Relaxed structures: Pnma GdScO3(110) on P21 Te2O5(001)

1 cell of GdScO3(110) on 2 of Te2O5(001), with [001] along [100]; the film is strained by −1.5% and −4.2% in the plane and +2.1% along its normal. The learned potential PET-MAD placed the film on the substrate, for up to three pairs of terminations. DFT then relaxed up to 6 Å on each side of the interface, with the rest of the substrate held and the rest of the film rigid, and the same atoms of each slab alone.

The interface (16 Gd, 108 O, 16 Sc and 24 Te atoms), relaxed in r2SCAN+rVV10:
164
Lattice="0 5.3706 0 -9.3615 0 0 0 0 56" pbc="T T F"
O -7.599 0.84 7.03
O -2.918 0.84 7.03
Te -9.09 1.297 7.916
Te -4.409 1.297 7.916
O -8.411 2.681 9.144
O -3.73 2.681 9.144
O -8.939 5.297 9.298
O -4.258 5.297 9.298
O -6.363 1.237 10.115
O -1.682 1.237 10.115
O -6.292 3.908 10.152
O -1.611 3.908 10.152
Te -7.532 2.623 10.828
Te -2.852 2.623 10.828
Te -5.209 5.284 10.976
Te -0.529 5.284 10.976
O -8.628 3.983 11.647
O -3.947 3.983 11.647
O -8.686 1.296 11.672
O -4.005 1.296 11.672
O -6.567 2.541 12.488
O -1.886 2.541 12.488
O -6.036 5.239 12.669
O -1.356 5.239 12.669
Te -7.012 1.25 13.849
Te -2.331 1.25 13.849
O -5.369 1.565 14.685
O -0.688 1.565 14.685
O -7.709 2.97 14.782
O -3.029 2.97 14.782
Te -9.352 3.286 15.618
Te -4.672 3.286 15.618
O -8.377 4.667 16.798
O -3.696 4.667 16.798
O -8.923 2.013 16.981
O -4.242 2.013 16.981
O -6.311 0.617 17.82
O -1.63 0.617 17.82
O -6.297 3.296 17.782
O -1.616 3.296 17.782
Te -7.526 4.66 18.451
Te -2.845 4.66 18.451
Te -5.186 1.944 18.643
Te -0.505 1.944 18.643
O -8.651 0.617 19.274
O -3.97 0.617 19.274
O -8.637 3.308 19.312
O -3.957 3.308 19.312
O -6.583 4.591 20.113
O -1.902 4.591 20.113
O -6.036 1.937 20.296
O -1.356 1.937 20.296
Te -7.012 3.318 21.476
Te -2.331 3.318 21.476
O -5.369 3.634 22.312
O -0.688 3.634 22.312
O -7.709 5.039 22.409
O -3.029 5.039 22.409
Te -9.352 5.354 23.245
Te -4.672 5.354 23.245
O -3.754 1.316 24.421
O -8.378 1.281 24.592
O -8.898 4.012 24.56
O -4.37 4.032 24.613
O -1.695 5.26 25.19
O -1.584 2.508 25.272
O -6.402 2.591 25.697
O -6.43 5.233 25.738
Te -2.811 1.257 26.047
Te -0.613 3.934 26.124
Te -7.644 1.256 26.32
Te -5.166 3.907 26.344
O -3.925 2.562 26.84
O -3.994 5.357 26.875
O -8.851 2.667 27.033
O -8.949 5.316 26.974
O -1.877 3.904 27.454
O -1.927 1.152 27.815
O -7.115 1.273 28.138
O -5.521 3.843 28.174
Te -2.482 5.008 29.014
Te -7.075 4.631 29.209
Gd -9.107 2.03 29.747
O -1.183 3.787 29.73
O -5.83 0.101 30.342
O -1.731 0.861 30.44
O -7.009 3.052 30.445
O -8.444 0.072 30.586
Sc -5.564 1.84 31.459
Sc -0.857 4.581 31.579
O -9.261 2.838 31.971
O -2.516 3.928 32.391
Gd -7.259 4.488 32.392
O -4.172 1.039 32.671
O -5.345 3.47 32.731
O -6.874 1.259 32.831
Gd -2.153 1.847 32.929
O -0.232 0.236 33.201
Sc -3.926 4.617 33.664
Sc -8.579 1.915 33.796
O -7.616 3.593 34.433
Gd -5.599 2.027 34.66
O -0.912 2.586 34.714
O -2.536 0.304 34.909
O -3.615 2.997 34.985
O -5.278 5.25 35.163
Gd -0.556 4.706 35.299
O -7.982 0.912 35.507
Sc -2.274 1.929 36.135
Sc -6.955 4.616 36.136
O -5.923 2.927 36.764
Gd -4.035 4.515 37.02
O -8.657 3.936 37.076
O -0.866 0.898 37.285
O -2.066 3.611 37.345
O -3.608 1.23 37.58
Gd -8.261 1.84 37.616
O -6.363 0.258 37.876
Sc -5.34 1.929 38.505
Sc -0.658 4.615 38.506
O -4.314 3.599 39.139
Gd -2.42 2.021 39.396
O -7.071 2.627 39.435
O -8.613 0.247 39.671
O -0.453 2.962 39.727
O -2.021 5.294 39.94
Gd -6.642 4.713 39.993
O -4.758 0.932 40.249
Sc -8.406 1.929 40.877
Sc -3.725 4.616 40.878
O -2.694 2.927 41.506
O -5.428 3.936 41.818
Gd -0.806 4.515 41.761
O -6.998 0.898 42.026
O -8.198 3.611 42.087
O -0.379 1.23 42.321
Gd -5.032 1.84 42.358
O -3.133 0.258 42.617
Sc -2.11 1.929 43.247
Sc -6.79 4.615 43.248
O -1.067 3.608 43.837
Gd -8.519 2.018 44.084
O -3.811 2.632 44.144
O -5.397 0.329 44.359
O -6.568 2.945 44.421
Gd -3.467 4.72 44.684
O -8.14 5.309 44.653
O -1.472 0.924 44.962
Sc -0.492 4.608 45.515
Sc -5.156 1.988 45.659
O -8.803 2.94 46.188
Gd -6.931 4.642 46.465
O -3.646 0.911 46.596
O -4.924 3.782 46.608
O -2.17 3.891 46.61
O -6.431 1.26 47.084
Gd -1.651 1.756 47.099
O -9.19 0.324 47.234
Sc -3.598 4.755 47.785
Sc -8.042 2.121 47.873
O -7.503 3.926 48.519
O -2.212 0.134 48.926
O -0.464 2.484 48.877
Gd -0.259 4.575 49.026

The strained slab of Pnma GdScO3(110) alone (16 Gd, 48 O and 16 Sc atoms), relaxed in r2SCAN+rVV10:
80
Lattice="0 5.3706 0 -9.3615 0 0 0 0 32" pbc="T T F"
Gd -8.888 1.931 6.587
O -6.902 2.883 6.712
O -8.7 5.181 6.727
O -1.659 1.254 7.126
Sc -1.1 4.833 7.767
Sc -5.528 2.112 7.851
O -9.332 3.034 8.422
Gd -7.487 4.475 8.549
O -2.702 3.991 8.576
O -6.994 1.278 8.988
O -4.256 1.113 9.055
O -5.48 3.613 9.061
Gd -2.211 1.972 9.222
O -0.313 0.281 9.447
Sc -3.984 4.699 10.001
Sc -8.637 1.949 10.132
O -7.672 3.635 10.714
Gd -5.678 2.061 10.963
O -0.959 2.616 11.053
O -2.584 0.31 11.234
O -3.697 3.034 11.29
O -5.333 5.31 11.499
Gd -0.601 4.737 11.585
O -8.028 0.946 11.808
Sc -2.334 1.956 12.44
Sc -7.014 4.642 12.441
O -5.983 2.953 13.068
Gd -4.095 4.542 13.324
O -8.717 3.962 13.38
O -0.926 0.925 13.589
O -2.125 3.638 13.649
O -3.668 1.256 13.884
Gd -8.321 1.867 13.92
O -6.422 0.285 14.18
Sc -5.399 1.955 14.809
Sc -0.718 4.642 14.811
O -4.374 3.626 15.444
Gd -2.479 2.047 15.7
O -7.13 2.653 15.74
O -8.672 0.274 15.976
O -0.512 2.989 16.032
O -2.081 5.321 16.245
Gd -6.702 4.74 16.298
O -4.817 0.959 16.554
Sc -8.466 1.956 17.182
Sc -3.784 4.642 17.183
O -2.753 2.953 17.81
O -5.487 3.962 18.122
Gd -0.865 4.542 18.066
O -7.058 0.925 18.331
O -8.257 3.638 18.391
O -0.438 1.256 18.626
Gd -5.091 1.867 18.662
O -3.193 0.285 18.922
Sc -2.169 1.955 19.551
Sc -6.85 4.642 19.553
O -1.126 3.634 20.141
Gd -8.578 2.045 20.388
O -3.871 2.659 20.448
O -5.457 0.355 20.663
O -6.627 2.971 20.726
Gd -3.526 4.747 20.989
O -8.2 5.335 20.958
O -1.532 0.95 21.267
Sc -0.552 4.634 21.819
Sc -5.215 2.015 21.963
O -8.862 2.966 22.493
Gd -6.991 4.669 22.769
O -3.706 0.937 22.9
O -4.983 3.808 22.913
O -2.23 3.918 22.914
O -6.491 1.287 23.389
Gd -1.711 1.783 23.404
O -9.249 0.351 23.539
Sc -3.657 4.782 24.089
Sc -8.101 2.147 24.177
O -7.563 3.952 24.823
O -2.271 0.16 25.23
O -0.524 2.51 25.181
Gd -0.319 4.601 25.33

The interface (16 Gd, 108 O, 16 Sc and 24 Te atoms), relaxed in r2SCAN+rVV10:
164
Lattice="0 5.3706 0 -9.3615 0 0 0 0 56" pbc="T T F"
O -7.599 0.84 6.824
O -2.918 0.84 6.824
Te -9.09 1.297 7.71
Te -4.409 1.297 7.71
O -8.411 2.681 8.937
O -3.73 2.681 8.937
O -8.939 5.297 9.091
O -4.258 5.297 9.091
O -6.363 1.237 9.909
O -1.682 1.237 9.909
O -6.292 3.908 9.946
O -1.611 3.908 9.946
Te -7.532 2.623 10.621
Te -2.852 2.623 10.621
Te -5.209 5.284 10.77
Te -0.529 5.284 10.77
O -8.628 3.983 11.441
O -3.947 3.983 11.441
O -8.686 1.296 11.466
O -4.005 1.296 11.466
O -6.567 2.541 12.281
O -1.886 2.541 12.281
O -6.036 5.239 12.462
O -1.356 5.239 12.462
Te -7.012 1.25 13.642
Te -2.331 1.25 13.642
O -5.369 1.565 14.478
O -0.688 1.565 14.478
O -7.709 2.97 14.576
O -3.029 2.97 14.576
Te -9.352 3.286 15.412
Te -4.672 3.286 15.412
O -8.377 4.667 16.592
O -3.696 4.667 16.592
O -8.923 2.013 16.775
O -4.242 2.013 16.775
O -6.311 0.617 17.613
O -1.63 0.617 17.613
O -6.297 3.296 17.575
O -1.616 3.296 17.575
Te -7.526 4.66 18.244
Te -2.845 4.66 18.244
Te -5.186 1.944 18.437
Te -0.505 1.944 18.437
O -8.651 0.617 19.068
O -3.97 0.617 19.068
O -8.637 3.308 19.106
O -3.957 3.308 19.106
O -6.583 4.591 19.907
O -1.902 4.591 19.907
O -6.036 1.937 20.09
O -1.356 1.937 20.09
Te -7.012 3.318 21.269
Te -2.331 3.318 21.269
O -5.369 3.634 22.105
O -0.688 3.634 22.105
O -7.709 5.039 22.203
O -3.029 5.039 22.203
Te -9.352 5.354 23.039
Te -4.672 5.354 23.039
O -8.341 1.35 24.19
O -3.667 1.331 24.278
O -4.288 4.036 24.381
O -9.04 4.052 24.398
O -6.147 2.409 25.238
O -6.56 5.085 25.187
O -1.515 2.423 25.397
O -1.889 5.079 25.36
Te -7.548 1.264 25.891
Te -2.897 1.24 25.99
Te -5.276 3.928 26.008
Te -0.53 3.923 26.116
O -8.92 0.158 26.636
O -8.393 2.823 26.607
O -4.322 0.073 26.668
O -3.976 2.725 26.773
O -6.713 1.03 27.59
O -2.267 1.109 27.766
O -6.044 3.814 27.794
O -1.018 3.811 27.883
Te -2.799 4.751 28.814
Te -7.509 4.825 28.872
Gd -5.212 2.16 29.32
O -4.434 0.15 29.683
O -7.036 0.817 30.05
O -6.938 3.555 30.249
O -1.89 0.056 30.286
O -3.406 3.031 30.346
Sc -8.02 2.073 31.455
Sc -3.677 4.73 31.534
O -9.271 0.713 32.052
Gd -1.867 2.006 32.096
O -6.553 1.546 32.51
O -3.712 1.061 32.702
O -4.943 3.979 32.818
O -2.211 4.084 32.814
O -8.767 3.323 32.904
Gd -6.94 4.795 32.988
Sc -5.121 2.182 33.749
Sc -0.539 4.9 33.666
O -1.51 1.211 34.329
O -8.207 0.142 34.713
Gd -3.432 4.947 34.658
O -6.6 3.221 34.903
O -5.446 0.538 34.988
Gd -8.599 2.289 35.194
O -3.831 2.841 35.216
O -1.111 3.862 35.453
Sc -2.136 2.18 36.12
Sc -6.817 4.865 36.12
O -3.168 0.492 36.748
Gd -5.056 2.08 37.004
O -0.434 1.5 37.06
O -7.025 1.176 37.329
O -8.225 3.833 37.269
O -5.483 4.165 37.564
Gd -0.83 4.776 37.6
O -2.728 3.194 37.86
Sc -8.433 2.18 38.491
Sc -3.752 4.864 38.489
O -4.777 1.164 39.124
O -2.02 0.191 39.419
Gd -6.671 4.956 39.38
O -8.638 0.527 39.711
O -0.478 3.183 39.655
O -7.07 2.859 39.925
Gd -2.449 2.278 39.978
O -4.333 3.868 40.234
Sc -5.366 2.18 40.862
Sc -0.685 4.865 40.861
O -6.397 0.492 41.49
Gd -8.285 2.08 41.746
O -3.663 1.5 41.802
O -2.093 3.833 42.011
O -0.893 1.176 42.071
O -8.712 4.165 42.306
Gd -4.059 4.776 42.342
O -5.958 3.194 42.602
Sc -2.301 2.18 43.233
Sc -6.981 4.864 43.231
O -8.041 1.192 43.846
O -5.26 0.162 44.134
Gd -0.509 4.971 44.098
O -3.755 3.198 44.247
O -2.485 0.506 44.479
Gd -5.708 2.25 44.659
O -1.021 2.913 44.781
O -7.624 3.891 44.902
Sc -3.904 4.757 45.505
Sc -8.633 2.283 45.657
O -0.265 0.534 46.283
O -6.917 1.554 46.391
Gd -2.242 1.867 46.593
O -5.313 3.738 46.615
O -4.215 1.044 46.73
Gd -7.171 4.861 46.926
O -2.571 3.978 47.013
O -8.802 3.405 47.464
Sc -0.905 4.73 47.764
Sc -5.55 2.056 47.948
O -2.036 0.716 48.56
O -6.059 0.257 48.678
Gd -4.024 4.853 48.659
O -4.382 2.892 49.222

The strained slab of Pnma GdScO3(110) alone (16 Gd, 48 O and 16 Sc atoms), relaxed in r2SCAN+rVV10:
80
Lattice="0 5.3706 0 -9.3615 0 0 0 0 33.6" pbc="T T F"
O -4.814 0.154 7.245
Gd -5.124 2.18 7.738
O -3.06 2.931 7.732
O -7.111 3.425 7.872
Sc -3.576 4.729 8.472
Sc -8.229 2.065 8.668
O -0.273 0.698 9.002
O -6.581 1.344 9.456
Gd -1.952 2.16 9.524
O -4.88 3.71 9.716
O -3.838 1.032 9.803
Gd -6.875 4.57 9.862
O -2.19 4.262 10.009
O -8.864 3.21 10.168
Sc -0.486 4.959 10.788
Sc -5.224 2.066 10.935
O -1.494 1.182 11.573
O -8.128 0.183 11.722
Gd -3.418 4.921 11.783
O -6.611 3.197 11.987
O -5.41 0.499 12.189
O -3.845 2.799 12.286
Gd -8.617 2.28 12.366
O -1.125 3.861 12.591
Sc -2.155 2.171 13.245
Sc -6.835 4.855 13.245
O -3.186 0.482 13.873
Gd -5.074 2.07 14.129
O -0.452 1.491 14.185
O -8.243 3.824 14.394
O -7.043 1.166 14.454
O -5.5 4.156 14.689
Gd -0.848 4.766 14.725
O -2.746 3.184 14.985
Sc -8.451 2.171 15.616
Sc -3.769 4.854 15.614
O -4.795 1.154 16.249
O -2.038 0.182 16.544
Gd -6.689 4.947 16.505
O -8.656 0.517 16.837
O -0.496 3.173 16.78
O -7.088 2.849 17.05
Gd -2.467 2.268 17.103
O -4.351 3.858 17.359
Sc -5.384 2.171 17.987
Sc -0.703 4.855 17.986
O -6.415 0.482 18.615
O -3.681 1.491 18.927
Gd -8.303 2.07 18.871
O -2.111 3.824 19.136
O -0.911 1.166 19.196
O -8.73 4.156 19.431
Gd -4.077 4.766 19.467
O -5.976 3.184 19.727
Sc -2.319 2.171 20.358
Sc -6.999 4.854 20.356
O -8.059 1.182 20.971
Gd -0.527 4.961 21.223
O -5.278 0.152 21.259
O -3.773 3.188 21.372
O -2.503 0.496 21.604
Gd -5.726 2.24 21.784
O -1.039 2.903 21.906
O -7.642 3.881 22.027
Sc -3.922 4.747 22.631
Sc -8.652 2.273 22.782
O -0.283 0.524 23.408
O -6.935 1.544 23.516
Gd -2.26 1.858 23.718
O -5.331 3.728 23.74
O -4.234 1.034 23.855
O -2.589 3.968 24.138
Gd -7.189 4.851 24.051
O -8.819 3.395 24.59
Sc -0.923 4.72 24.89
Sc -5.567 2.046 25.073
O -2.054 0.706 25.685
O -6.077 0.247 25.803
Gd -4.042 4.843 25.784
O -4.4 2.882 26.347
